Relaxed crystal structures

Sr8Pd23MoO32 (I-4m2), relaxed in r2SCAN:
{"group": "I-4m2", "cell": {"a": 11.74, "c": 11.656}, "sites": [["Sr", "8i", 0.2442, 0, 0.1235], ["Sr", "8i", 0.2504, 0, 0.6248], ["Pd", "2a", 0, 0, 0], ["Pd", "2b", 0, 0, 0.5], ["Pd", "2c", 0, 0.5, 0.25], ["Pd", "4e", 0, 0, 0.2515], ["Pd", "4f", 0, 0.5, 0.507], ["Pd", "16j", 0.1244, 0.2503, 0.1254], ["Pd", "16j", 0.1253, 0.2503, 0.6243], ["Mo", "2d", 0, 0.5, 0.75], ["O", "8g", 0.1248, 0.1248, 0], ["O", "8g", 0.3746, 0.3746, 0], ["O", "8h", 0.1245, 0.6245, 0.25], ["O", "8h", 0.3798, 0.8798, 0.25], ["O", "16j", 0.124, 0.3746, 0.9985], ["O", "16j", 0.1249, 0.1252, 0.2509]]}

Sr8Pd23MoO32 (I-4m2), relaxed in HSE06:
{"group": "I-4m2", "cell": {"a": 11.671, "c": 11.65}, "sites": [["Sr", "8i", 0.2453, 0, 0.1232], ["Sr", "8i", 0.2498, 0, 0.6248], ["Pd", "2a", 0, 0, 0], ["Pd", "2b", 0, 0, 0.5], ["Pd", "2c", 0, 0.5, 0.25], ["Pd", "4e", 0, 0, 0.2509], ["Pd", "4f", 0, 0.5, 0.5017], ["Pd", "16j", 0.1246, 0.2501, 0.1257], ["Pd", "16j", 0.1257, 0.2507, 0.6238], ["Mo", "2d", 0, 0.5, 0.75], ["O", "8g", 0.1248, 0.1248, 0], ["O", "8g", 0.3739, 0.3739, 0], ["O", "8h", 0.1247, 0.6247, 0.25], ["O", "8h", 0.3782, 0.8782, 0.25], ["O", "16j", 0.1239, 0.3745, 0.0002], ["O", "16j", 0.1251, 0.1254, 0.7492]]}

Sr8Pd23NbO32 (Imm2), relaxed in r2SCAN:
{"group": "Imm2", "cell": {"a": 11.761, "b": 11.771, "c": 11.658}, "sites": [["Sr", "4c", 0.2449, 0, 0], ["Sr", "4c", 0.2506, 0, 0.4985], ["Sr", "4d", 0, 0.2398, 0.2453], ["Sr", "4d", 0, 0.2505, 0.7483], ["Pd", "2a", 0, 0, 0.1225], ["Pd", "2a", 0, 0, 0.3751], ["Pd", "2a", 0, 0, 0.6222], ["Pd", "2a", 0, 0, 0.8715], ["Pd", "2b", 0, 0.5, 0.1294], ["Pd", "2b", 0, 0.5, 0.6165], ["Pd", "2b", 0, 0.5, 0.874], ["Pd", "8e", 0.1247, 0.2494, 0.4991], ["Pd", "8e", 0.1246, 0.2497, 0.9975], ["Pd", "8e", 0.2492, 0.3757, 0.7487], ["Pd", "8e", 0.25, 0.1249, 0.7474], ["Nb", "2b", 0, 0.5, 0.3552], ["O", "8e", 0.1165, 0.3811, 0.3746], ["O", "8e", 0.1238, 0.3732, 0.1247], ["O", "8e", 0.1243, 0.3754, 0.8735], ["O", "8e", 0.1253, 0.1244, 0.3744], ["O", "8e", 0.1251, 0.1245, 0.8721], ["O", "8e", 0.125, 0.3758, 0.6216], ["O", "8e", 0.1255, 0.124, 0.1226], ["O", "8e", 0.1256, 0.1259, 0.6229]]}

Sr8Pd23RuO32 (I-4m2), relaxed in r2SCAN:
{"group": "I-4m2", "cell": {"a": 11.698, "c": 11.675}, "sites": [["Sr", "8i", 0.248, 0, 0.1247], ["Sr", "8i", 0.25, 0, 0.6246], ["Pd", "2a", 0, 0, 0], ["Pd", "2b", 0, 0, 0.5], ["Pd", "2c", 0, 0.5, 0.25], ["Pd", "4e", 0, 0, 0.2503], ["Pd", "4f", 0, 0.5, 0.5045], ["Pd", "16j", 0.1247, 0.2502, 0.1251], ["Pd", "16j", 0.1253, 0.2507, 0.6249], ["Ru", "2d", 0, 0.5, 0.75], ["O", "8g", 0.125, 0.125, 0], ["O", "8g", 0.3748, 0.3748, 0], ["O", "8h", 0.1247, 0.6247, 0.25], ["O", "8h", 0.3778, 0.8778, 0.25], ["O", "16j", 0.1244, 0.375, 0.9993], ["O", "16j", 0.1251, 0.1253, 0.2502]]}

Sr8Pd23AuO32 (I-4m2), relaxed in r2SCAN:
{"group": "I-4m2", "cell": {"a": 11.708, "c": 11.709}, "sites": [["Sr", "8i", 0.2481, 0, 0.124], ["Sr", "8i", 0.2503, 0, 0.6251], ["Pd", "2a", 0, 0, 0], ["Pd", "2b", 0, 0, 0.5], ["Pd", "2c", 0, 0.5, 0.25], ["Pd", "4e", 0, 0, 0.2502], ["Pd", "4f", 0, 0.5, 0.0008], ["Pd", "16j", 0.1255, 0.2492, 0.6244], ["Pd", "16j", 0.1249, 0.2501, 0.1251], ["Au", "2d", 0, 0.5, 0.75], ["O", "8g", 0.125, 0.125, 0], ["O", "8g", 0.3753, 0.3753, 0], ["O", "8h", 0.1249, 0.6249, 0.25], ["O", "8h", 0.373, 0.873, 0.25], ["O", "16j", 0.1247, 0.1251, 0.2501], ["O", "16j", 0.125, 0.3748, 0.9999]]}

Sr8Pd23TaO32 (Imm2), relaxed in r2SCAN:
{"group": "Imm2", "cell": {"a": 11.776, "b": 11.784, "c": 11.639}, "sites": [["Sr", "4c", 0.2431, 0, 0], ["Sr", "4c", 0.2509, 0, 0.4984], ["Sr", "4d", 0, 0.2404, 0.2453], ["Sr", "4d", 0, 0.2509, 0.7478], ["Pd", "2a", 0, 0, 0.1226], ["Pd", "2a", 0, 0, 0.375], ["Pd", "2a", 0, 0, 0.6225], ["Pd", "2a", 0, 0, 0.871], ["Pd", "2b", 0, 0.5, 0.1325], ["Pd", "2b", 0, 0.5, 0.6134], ["Pd", "2b", 0, 0.5, 0.8735], ["Pd", "8e", 0.1244, 0.2501, 0.9975], ["Pd", "8e", 0.125, 0.2491, 0.4988], ["Pd", "8e", 0.2493, 0.1251, 0.7472], ["Pd", "8e", 0.2493, 0.3759, 0.7484], ["Ta", "2b", 0, 0.5, 0.3639], ["O", "8e", 0.1171, 0.3816, 0.3737], ["O", "8e", 0.1241, 0.3737, 0.1251], ["O", "8e", 0.1242, 0.3757, 0.8732], ["O", "8e", 0.1251, 0.1243, 0.1227], ["O", "8e", 0.1253, 0.1243, 0.3742], ["O", "8e", 0.1246, 0.1248, 0.8718], ["O", "8e", 0.1253, 0.3759, 0.6207], ["O", "8e", 0.1257, 0.1259, 0.6228]]}

Sr8Pd23HfO32 (I-4m2), relaxed in r2SCAN:
{"group": "I-4m2", "cell": {"a": 11.774, "c": 11.64}, "sites": [["Sr", "8i", 0.2419, 0, 0.1234], ["Sr", "8i", 0.2511, 0, 0.6244], ["Pd", "2a", 0, 0, 0], ["Pd", "2b", 0, 0, 0.5], ["Pd", "2c", 0, 0.5, 0.25], ["Pd", "4e", 0, 0, 0.252], ["Pd", "4f", 0, 0.5, 0.5074], ["Pd", "16j", 0.1243, 0.2507, 0.1252], ["Pd", "16j", 0.1257, 0.2486, 0.6246], ["Hf", "2d", 0, 0.5, 0.75], ["O", "8g", 0.1248, 0.1248, 0], ["O", "8g", 0.3748, 0.3748, 0], ["O", "8h", 0.1243, 0.6243, 0.25], ["O", "8h", 0.3768, 0.8768, 0.25], ["O", "16j", 0.1239, 0.1256, 0.2511], ["O", "16j", 0.1242, 0.3745, 0.9974]]}

Sr7AgPd24O32 (Im-3), relaxed in r2SCAN:
{"group": "Im-3", "cell": {"a": 11.662}, "sites": [["Ag", "2a", 0, 0, 0], ["Sr", "6b", 0, 0.5, 0.5], ["Sr", "8c", 0.25, 0.25, 0.25], ["Pd", "24g", 0, 0.1237, 0.248], ["Pd", "24g", 0, 0.3747, 0.2504], ["O", "16f", 0.1256, 0.1256, 0.1256], ["O", "48h", 0.1245, 0.3744, 0.1249]]}

Sr7Pd24ZrO32 (Im-3), relaxed in r2SCAN:
{"group": "Im-3", "cell": {"a": 11.677}, "sites": [["Sr", "6b", 0, 0.5, 0.5], ["Sr", "8c", 0.25, 0.25, 0.25], ["Pd", "24g", 0, 0.1226, 0.2496], ["Pd", "24g", 0, 0.3749, 0.249], ["Zr", "2a", 0, 0, 0], ["O", "16f", 0.1135, 0.1135, 0.1135], ["O", "48h", 0.1245, 0.1261, 0.3742]]}

Sr8Pd23PtO32 (I-4m2), relaxed in r2SCAN:
{"group": "I-4m2", "cell": {"a": 11.691, "c": 11.694}, "sites": [["Sr", "8i", 0.2496, 0, 0.1243], ["Sr", "8i", 0.2499, 0, 0.6253], ["Pd", "2a", 0, 0, 0], ["Pd", "2b", 0, 0, 0.5], ["Pd", "2c", 0, 0.5, 0.25], ["Pd", "4e", 0, 0, 0.2501], ["Pd", "4f", 0, 0.5, 0.5002], ["Pd", "16j", 0.1251, 0.2499, 0.1252], ["Pd", "16j", 0.1245, 0.2501, 0.6245], ["Pt", "2d", 0, 0.5, 0.75], ["O", "8g", 0.125, 0.125, 0], ["O", "8g", 0.375, 0.375, 0], ["O", "8h", 0.1251, 0.6251, 0.25], ["O", "8h", 0.3763, 0.8763, 0.25], ["O", "16j", 0.1247, 0.1253, 0.7498], ["O", "16j", 0.1251, 0.3749, 0.0005]]}
